Relaxed surfaces of AgMnF6 (P-1)

Miller indices refer to the conventional cell with roughly a = 5.0 Å, b = 5.2 Å, c = 5.3 Å, alpha = 65.9°, beta = 89.3°, gamma = 59.1°. A slab's termination, or an adsorbate's site, needn't be the most stable one. Unless it was free, the lattice is the bulk crystal's, which may come from another functional.

A (010) slab (3 Ag, 18 F and 3 Mn atoms, net moment 6 μB), relaxed in r2SCAN with the first 8 atoms held:
24
Lattice="4.9059 0 0 -0.0622 5.2903 0 0 0 25.3374" pbc="T T F"
F 1.939 3.515 11.104
F 3.496 0.072 12.032
F 4.207 2.911 12.062
Ag 0.316 1.159 12.669
Mn 2.738 3.804 12.669
F 2.042 2.246 13.306
F 1.269 4.697 13.275
F 3.537 4.093 14.234
F 4.239 0.301 7.229
F 0.904 2.112 8.084
F 1.551 4.931 8.134
Mn 0.159 0.569 8.741
Ag 2.566 3.221 8.802
F 3.627 1.504 9.379
F 4.292 4.312 9.405
F 0.982 0.859 10.31
F 4.556 1.459 15.027
F 1.184 3.296 15.933
F 1.91 0.814 15.958
Ag 2.91 4.387 16.535
Mn 0.473 1.749 16.596
F 3.925 2.677 17.203
F 4.634 0.206 17.254
F 1.299 2.017 18.108

A (10-1) slab (3 Ag, 18 F and 3 Mn atoms, net moment 6 μB), relaxed in r2SCAN with the first 10 atoms held:
24
Lattice="5.1466 0 0 -0.4727 5.552 0 0 0 24.7782" pbc="T T F"
F 1.585 2.547 10.487
F 0.46 5.275 10.746
F 3.847 0.301 11.819
F 4.203 3.43 11.855
Ag 2.518 2.27 12.389
Mn -0.291 5.046 12.389
F 0.834 1.11 12.923
F 1.19 4.239 12.959
F 4.104 4.816 14.032
F 3.451 1.993 14.292
F 2.684 2.64 7.071
F 0.659 1.606 8.219
F 1.156 4.094 8.421
Mn 2.127 2.603 8.708
Ag 4.431 5.415 8.849
F 3.052 1.055 9.017
F 3.565 3.585 9.26
F 1.472 0.954 15.518
F 1.985 3.485 15.761
Ag 0.133 4.676 15.929
Mn 2.91 1.936 16.07
F 3.881 0.446 16.358
F 4.378 2.934 16.559
F 2.352 1.9 17.707

A (111) slab (3 Ag, 18 F and 3 Mn atoms, net moment 6 μB), relaxed in r2SCAN with the first 10 atoms held:
24
Lattice="4.963 0 0 -0.5517 5.6559 0 0 0 24.8988" pbc="T T F"
F 4.156 0.554 10.48
F 2.917 3.39 10.809
F 0.674 2.663 11.867
F 1.395 5.108 11.946
Ag -0.064 0.744 12.449
Mn 2.142 3.572 12.449
F 2.888 2.036 12.953
F 3.609 4.481 13.032
F 1.366 3.754 14.089
F 0.679 0.934 14.419
F 0.34 1.328 7.153
F 3.394 5.068 8.091
F 3.188 1.874 8.426
Mn 4.716 0.953 8.739
Ag 1.959 3.785 8.81
F 0.688 5.618 9.094
F 0.457 2.505 9.375
F 3.826 4.638 15.524
F 3.595 1.525 15.805
Ag 2.324 3.358 16.089
Mn 0.118 0.535 16.16
F 1.095 5.27 16.473
F 0.889 2.076 16.808
F 4.495 0.16 17.746
